Relaxed structures from a DFT study of O3 adsorbed on 4H-SiC(0001), with one H on each top Si atom

They can include metastable forms and reference structures, such as a clean host or a free molecule. Learned potentials proposed many of the starting structures, and made any amorphous part.

A slab (C48H24O3Si48), relaxed in r2SCAN+rVV10 with the first 36 atoms held:
123
Lattice="10.6518 0 0 -5.3259 9.2248 0 0 0 28" pbc="T T F"
H 0 0 5
H 5.326 0 5
H 2.663 1.537 5
H 7.989 1.537 5
H 0 3.075 5
H 5.326 3.075 5
H -2.663 4.612 5
H 2.663 4.612 5
H 0 6.15 5
H 5.326 6.15 5
H -2.663 7.687 5
H 2.663 7.687 5
C 0 0 6.098
C 5.326 0 6.098
C 2.663 1.537 6.098
C 7.989 1.537 6.098
C 0 3.075 6.098
C 5.326 3.075 6.098
C -2.663 4.612 6.098
C 2.663 4.612 6.098
C 0 6.15 6.098
C 5.326 6.15 6.098
C -2.663 7.687 6.098
C 2.663 7.687 6.098
Si 3.551 0 6.729
Si 8.877 0 6.729
Si 0.888 1.537 6.729
Si 6.213 1.537 6.729
Si -1.775 3.075 6.729
Si 3.551 3.075 6.729
Si 0.888 4.612 6.729
Si 6.213 4.612 6.729
Si -1.775 6.15 6.729
Si 3.551 6.15 6.729
Si -4.438 7.687 6.729
Si 0.888 7.687 6.729
C 8.876 0.001 8.617
C 0.888 1.538 8.615
C 6.214 1.537 8.617
C -1.775 3.075 8.618
C 3.552 3.074 8.617
C 0.889 4.612 8.617
C 6.214 4.612 8.617
C -1.776 6.149 8.618
C 3.551 6.15 8.617
C -4.439 7.687 8.617
C 0.888 7.687 8.614
C -1.776 9.223 8.617
Si 0 0.002 9.245
Si 2.663 1.537 9.245
Si 7.988 1.538 9.248
Si 0.001 3.074 9.245
Si 5.327 3.075 9.247
Si -2.664 4.612 9.248
Si 2.664 4.612 9.246
Si 5.327 6.15 9.247
Si 0.001 6.15 9.244
Si -2.664 7.686 9.248
Si 2.663 7.688 9.244
Si 0 9.223 9.245
C 0 0.003 11.127
C 2.663 1.536 11.126
C 7.988 1.54 11.134
C 0.003 3.074 11.127
C 5.327 3.075 11.131
C -2.663 4.613 11.136
C 2.665 4.611 11.129
C 5.326 6.15 11.131
C 0.002 6.151 11.126
C -2.665 7.685 11.134
C 2.662 7.688 11.124
C 0 9.222 11.126
Si 1.774 0.001 11.765
Si 7.101 0 11.763
Si -0.887 1.539 11.768
Si 4.438 1.535 11.759
Si 1.778 3.073 11.766
Si 7.098 3.074 11.772
Si -0.881 4.613 11.756
Si 4.439 4.612 11.768
Si 1.778 6.149 11.762
Si 7.098 6.15 11.77
Si -0.887 7.687 11.764
Si 4.436 7.691 11.757
C 4.438 1.533 13.64
C -0.872 4.611 13.644
C 4.436 7.694 13.639
C 7.102 0.003 13.653
C -0.883 1.546 13.659
C 1.777 3.071 13.658
C 7.099 3.081 13.679
C 4.437 4.612 13.66
C 7.098 6.143 13.679
C 1.78 6.151 13.651
C -0.887 7.687 13.656
C -3.551 9.222 13.657
Si -2.639 4.611 14.226
Si 5.326 0.003 14.268
Si 10.65 0 14.273
Si 2.668 1.534 14.275
Si 7.994 1.535 14.281
Si 0.014 3.078 14.275
Si 5.311 3.067 14.283
Si 2.662 4.612 14.28
Si 0.01 6.155 14.273
Si 5.307 6.159 14.271
Si -2.66 7.69 14.276
Si 2.665 7.689 14.266
H 5.323 0.008 15.758
H 2.694 1.523 15.762
H 7.986 1.514 15.769
H 5.247 3.007 15.763
H 2.681 4.627 15.767
H 0.03 6.178 15.759
H 5.239 6.229 15.755
H -2.663 7.699 15.769
H 2.673 7.689 15.756
H 5.318 9.196 15.761
O 0.106 3.101 15.912
O -2.322 4.614 15.888
H -0.666 3.462 16.366
O 7.061 4.591 16.612
H 7.06 5.487 16.983

A slab (C48H24O3Si48), relaxed in r2SCAN+rVV10 with the first 36 atoms held:
123
Lattice="10.6518 0 0 -5.3259 9.2248 0 0 0 28" pbc="T T F"
H 0 0 5
H 5.326 0 5
H 2.663 1.537 5
H 7.989 1.537 5
H 0 3.075 5
H 5.326 3.075 5
H -2.663 4.612 5
H 2.663 4.612 5
H 0 6.15 5
H 5.326 6.15 5
H -2.663 7.687 5
H 2.663 7.687 5
C 0 0 6.098
C 5.326 0 6.098
C 2.663 1.537 6.098
C 7.989 1.537 6.098
C 0 3.075 6.098
C 5.326 3.075 6.098
C -2.663 4.612 6.098
C 2.663 4.612 6.098
C 0 6.15 6.098
C 5.326 6.15 6.098
C -2.663 7.687 6.098
C 2.663 7.687 6.098
Si 3.551 0 6.729
Si 8.877 0 6.729
Si 0.888 1.537 6.729
Si 6.213 1.537 6.729
Si -1.775 3.075 6.729
Si 3.551 3.075 6.729
Si 0.888 4.612 6.729
Si 6.213 4.612 6.729
Si -1.775 6.15 6.729
Si 3.551 6.15 6.729
Si -4.438 7.687 6.729
Si 0.888 7.687 6.729
C 3.551 0 8.617
C 8.877 0 8.617
C 0.888 1.537 8.617
C 6.214 1.537 8.617
C -1.775 3.075 8.617
C 3.551 3.075 8.617
C 0.888 4.612 8.617
C 6.214 4.612 8.617
C 3.551 6.15 8.617
C -1.775 6.15 8.617
C -4.438 7.687 8.617
C 0.888 7.687 8.617
Si 0 0 9.246
Si 5.326 0 9.246
Si 2.663 1.537 9.246
Si 7.989 1.538 9.245
Si 0 3.075 9.246
Si 5.326 3.075 9.246
Si -2.663 4.612 9.246
Si 2.663 4.612 9.246
Si 0 6.15 9.246
Si 5.326 6.15 9.246
Si -2.663 7.687 9.246
Si 2.663 7.687 9.246
C 0 0 11.129
C 5.326 0 11.129
C 2.663 1.538 11.13
C 7.989 1.538 11.128
C 0 3.075 11.129
C 5.326 3.075 11.129
C -2.663 4.613 11.129
C 2.663 4.612 11.13
C 0 6.15 11.13
C 5.326 6.15 11.13
C -2.663 7.687 11.13
C 2.663 7.687 11.129
Si 1.776 0 11.765
Si 7.101 0 11.762
Si -0.887 1.538 11.762
Si 4.438 1.537 11.765
Si 1.776 3.075 11.765
Si 7.101 3.076 11.762
Si -0.887 4.612 11.765
Si 4.438 4.612 11.765
Si -3.55 6.15 11.765
Si 1.775 6.15 11.765
Si -0.888 7.687 11.765
Si 4.439 7.687 11.764
C 1.775 0 13.657
C 7.101 -0.001 13.654
C -0.887 1.538 13.654
C 4.439 1.537 13.657
C 1.775 3.075 13.656
C 7.101 3.076 13.654
C -0.887 4.612 13.657
C 4.439 4.612 13.657
C -3.55 6.15 13.657
C 1.776 6.15 13.657
C -0.887 7.688 13.657
C 4.439 7.687 13.656
Si 0 0 14.271
Si 5.326 0 14.275
Si 2.663 1.538 14.274
Si 7.989 1.538 14.261
Si 0 3.075 14.274
Si 5.326 3.075 14.275
Si -2.662 4.612 14.275
Si 2.663 4.612 14.274
Si 5.326 6.15 14.273
Si 0 6.15 14.274
Si -2.663 7.687 14.274
Si 2.663 7.688 14.272
H 5.332 -0.001 15.765
H 10.649 0.002 15.762
H 2.662 1.538 15.764
H 7.983 1.545 15.753
H -0.001 3.07 15.764
H 5.329 3.074 15.765
H 2.663 4.613 15.764
H 7.989 4.609 15.765
H 0.001 6.15 15.764
H 5.325 6.152 15.764
H -2.663 7.688 15.764
H 2.663 7.691 15.763
O 7.39 0.573 17.915
O 9.17 1.79 17.899
O 8.632 0.669 18.111

A slab (C48H24O3Si48), relaxed in r2SCAN+rVV10 with the first 36 atoms held:
123
Lattice="10.6518 0 0 -5.3259 9.2248 0 0 0 28" pbc="T T F"
H 0 0 5
H 5.326 0 5
H 2.663 1.537 5
H 7.989 1.537 5
H 0 3.075 5
H 5.326 3.075 5
H -2.663 4.612 5
H 2.663 4.612 5
H 0 6.15 5
H 5.326 6.15 5
H -2.663 7.687 5
H 2.663 7.687 5
C 0 0 6.098
C 5.326 0 6.098
C 2.663 1.537 6.098
C 7.989 1.537 6.098
C 0 3.075 6.098
C 5.326 3.075 6.098
C -2.663 4.612 6.098
C 2.663 4.612 6.098
C 0 6.15 6.098
C 5.326 6.15 6.098
C -2.663 7.687 6.098
C 2.663 7.687 6.098
Si 3.551 0 6.729
Si 8.877 0 6.729
Si 0.888 1.537 6.729
Si 6.213 1.537 6.729
Si -1.775 3.075 6.729
Si 3.551 3.075 6.729
Si 0.888 4.612 6.729
Si 6.213 4.612 6.729
Si -1.775 6.15 6.729
Si 3.551 6.15 6.729
Si -4.438 7.687 6.729
Si 0.888 7.687 6.729
C 3.551 0 8.617
C 8.877 0 8.617
C 0.888 1.537 8.617
C 6.214 1.537 8.617
C -1.775 3.075 8.617
C 3.551 3.075 8.617
C 0.888 4.612 8.617
C 6.214 4.612 8.617
C -1.775 6.15 8.617
C 3.551 6.15 8.617
C -4.438 7.687 8.617
C 0.888 7.687 8.617
Si 0 0 9.246
Si 5.326 0 9.246
Si 2.663 1.537 9.246
Si 7.989 1.537 9.245
Si 0 3.075 9.245
Si 5.326 3.075 9.246
Si -2.663 4.612 9.245
Si 2.664 4.612 9.245
Si 0 6.15 9.246
Si 5.326 6.15 9.246
Si -2.663 7.687 9.246
Si 2.663 7.687 9.246
C 0 0 11.129
C 5.326 0 11.129
C 2.664 1.537 11.129
C 7.989 1.537 11.129
C 0 3.075 11.129
C 5.326 3.075 11.129
C -2.663 4.612 11.129
C 2.664 4.613 11.129
C 5.326 6.15 11.129
C 0 6.15 11.129
C -2.663 7.687 11.129
C 2.663 7.688 11.129
Si 1.776 0 11.764
Si 7.102 0 11.764
Si -0.888 1.537 11.762
Si 4.439 1.537 11.765
Si 1.777 3.075 11.762
Si 7.101 3.075 11.764
Si -0.887 4.613 11.762
Si 4.439 4.612 11.764
Si -3.55 6.15 11.764
Si 1.776 6.15 11.764
Si -0.887 7.688 11.764
Si 4.439 7.687 11.765
C 1.776 0 13.656
C 7.102 0 13.657
C -0.888 1.536 13.653
C 4.439 1.538 13.656
C 1.777 3.075 13.654
C 7.102 3.075 13.656
C -0.887 4.613 13.655
C 4.439 4.612 13.656
C -3.55 6.15 13.656
C 1.776 6.15 13.656
C -0.887 7.688 13.656
C 4.439 7.687 13.656
Si 0.001 0 14.275
Si 5.327 0 14.274
Si 2.663 1.538 14.275
Si 7.99 1.538 14.274
Si 0.001 3.074 14.261
Si 5.326 3.075 14.274
Si -2.663 4.612 14.272
Si 2.663 4.613 14.274
Si 5.326 6.15 14.274
Si 0.001 6.151 14.271
Si -2.662 7.687 14.273
Si 2.663 7.687 14.274
H -0.001 0.004 15.764
H 5.326 -0.001 15.764
H 2.661 1.54 15.764
H 7.994 1.54 15.764
H 0.005 3.063 15.754
H 5.328 3.075 15.764
H -2.662 4.611 15.762
H 2.66 4.611 15.764
H 5.327 6.15 15.764
H 0.001 6.151 15.762
H -2.662 7.686 15.763
H 2.662 7.686 15.764
O -1.139 3.015 17.913
O 0.719 4.11 17.862
O -0.525 4.105 18.072

A slab (C48H24O3Si48), relaxed in r2SCAN+rVV10 with the first 36 atoms held:
123
Lattice="10.6518 0 0 -5.3259 9.2248 0 0 0 28" pbc="T T F"
H 0 0 5
H 5.326 0 5
H 2.663 1.537 5
H 7.989 1.537 5
H 0 3.075 5
H 5.326 3.075 5
H -2.663 4.612 5
H 2.663 4.612 5
H 0 6.15 5
H 5.326 6.15 5
H -2.663 7.687 5
H 2.663 7.687 5
C 0 0 6.098
C 5.326 0 6.098
C 2.663 1.537 6.098
C 7.989 1.537 6.098
C 0 3.075 6.098
C 5.326 3.075 6.098
C -2.663 4.612 6.098
C 2.663 4.612 6.098
C 0 6.15 6.098
C 5.326 6.15 6.098
C -2.663 7.687 6.098
C 2.663 7.687 6.098
Si 3.551 0 6.729
Si 8.877 0 6.729
Si 0.888 1.537 6.729
Si 6.213 1.537 6.729
Si -1.775 3.075 6.729
Si 3.551 3.075 6.729
Si 0.888 4.612 6.729
Si 6.213 4.612 6.729
Si -1.775 6.15 6.729
Si 3.551 6.15 6.729
Si -4.438 7.687 6.729
Si 0.888 7.687 6.729
C 3.551 0 8.617
C 8.877 0 8.617
C 0.888 1.537 8.617
C 6.214 1.538 8.617
C -1.775 3.075 8.617
C 3.551 3.075 8.617
C 0.888 4.612 8.617
C 6.214 4.612 8.617
C -1.775 6.15 8.617
C 3.551 6.15 8.617
C -4.438 7.687 8.617
C 0.888 7.687 8.617
Si 0 0 9.246
Si 5.326 0 9.246
Si 2.663 1.538 9.246
Si 7.989 1.537 9.246
Si 0 3.075 9.246
Si 5.326 3.075 9.246
Si -2.663 4.612 9.245
Si 2.663 4.612 9.246
Si 0 6.15 9.246
Si 5.326 6.15 9.246
Si -2.663 7.687 9.245
Si 2.663 7.687 9.246
C 0 0 11.129
C 5.327 0 11.129
C 2.663 1.538 11.129
C 7.989 1.537 11.13
C 0 3.075 11.13
C 5.326 3.075 11.13
C -2.663 4.612 11.129
C 2.663 4.612 11.13
C 0.001 6.15 11.129
C 5.326 6.15 11.129
C -2.663 7.687 11.129
C 2.663 7.687 11.13
Si 1.775 0.001 11.762
Si 7.102 0 11.764
Si -0.887 1.537 11.765
Si 4.439 1.538 11.765
Si 1.776 3.075 11.765
Si 7.101 3.075 11.764
Si -0.887 4.612 11.763
Si 4.438 4.612 11.765
Si -3.551 6.149 11.762
Si 1.776 6.15 11.764
Si -0.887 7.688 11.762
Si 4.438 7.687 11.765
C 1.775 0.001 13.654
C 7.102 0 13.656
C -0.887 1.537 13.657
C 4.439 1.537 13.657
C 1.776 3.075 13.657
C 7.102 3.075 13.657
C -0.887 4.612 13.656
C 4.439 4.612 13.657
C -3.551 6.149 13.654
C 1.776 6.15 13.657
C -0.887 7.688 13.654
C 4.439 7.687 13.657
Si 0 0 14.275
Si 5.327 0 14.274
Si 2.664 1.537 14.275
Si 7.989 1.537 14.274
Si 0 3.075 14.273
Si 5.326 3.075 14.274
Si -2.663 4.613 14.272
Si 2.663 4.612 14.274
Si 0 6.15 14.271
Si 5.327 6.15 14.275
Si -2.663 7.688 14.262
Si 2.663 7.688 14.274
H 0.003 -0.001 15.765
H 2.663 1.534 15.765
H 7.989 1.538 15.764
H -0.001 3.077 15.764
H 5.327 3.075 15.764
H -2.663 4.617 15.763
H 2.663 4.613 15.764
H 5.332 6.149 15.765
H -0.002 6.152 15.762
H -2.669 7.694 15.754
H 2.662 7.688 15.764
H 0 9.22 15.764
O -3.218 6.701 17.921
O -1.461 7.952 17.894
O -1.977 6.821 18.108
